Relaxed surfaces of ScHf2N3 (I4/mmm)

Miller indices refer to the conventional cell with roughly a = 3.2 Å, c = 13.6 Å. A slab's termination, or an adsorbate's site, needn't be the most stable one. Unless it was free, the lattice is the bulk crystal's, which may come from another functional.

A (001) slab (4 Hf, 6 N and 2 Sc atoms), relaxed in r2SCAN:
12
Lattice="3.1913 0 0 0 3.1913 0 0 0 26.3102" pbc="T T F"
N 0 0 7.482
Hf 1.596 1.596 7.655
N 1.596 1.596 9.743
Sc 0 0 9.798
Hf 1.596 1.596 11.971
N 0 0 12.07
N 1.596 1.596 14.24
Hf 0 0 14.34
Sc 1.596 1.596 16.512
N 0 0 16.567
Hf 0 0 18.655
N 1.596 1.596 18.828

A (110) slab (10 Hf, 15 N and 5 Sc atoms), relaxed in r2SCAN:
30
Lattice="4.5132 0 0 -2.2566 6.7645 0 0 0 24.0263" pbc="T T F"
Sc 0 0 7.547
N 2.257 0 7.468
N 0 2.281 7.478
N 2.257 4.484 7.478
Hf 2.257 2.228 7.617
Hf 0 4.537 7.617
N 0 0 9.741
N 2.257 2.266 9.746
N 0 4.499 9.746
Sc 2.257 0 9.764
Hf 0 2.193 9.774
Hf 2.257 4.571 9.774
Sc 0 0 12.013
N 2.257 0 12.013
Hf 2.257 2.196 12.013
N 0 2.274 12.013
N 2.257 4.491 12.013
Hf 0 4.568 12.013
N 0 0 14.285
Sc 2.257 0 14.262
Hf 0 2.193 14.253
N 2.257 2.266 14.281
N 0 4.499 14.281
Hf 2.257 4.571 14.253
Hf 2.257 2.228 16.409
Hf 0 4.537 16.409
Sc 0 0 16.479
N 0 2.281 16.549
N 2.257 4.484 16.549
N 2.257 0 16.558
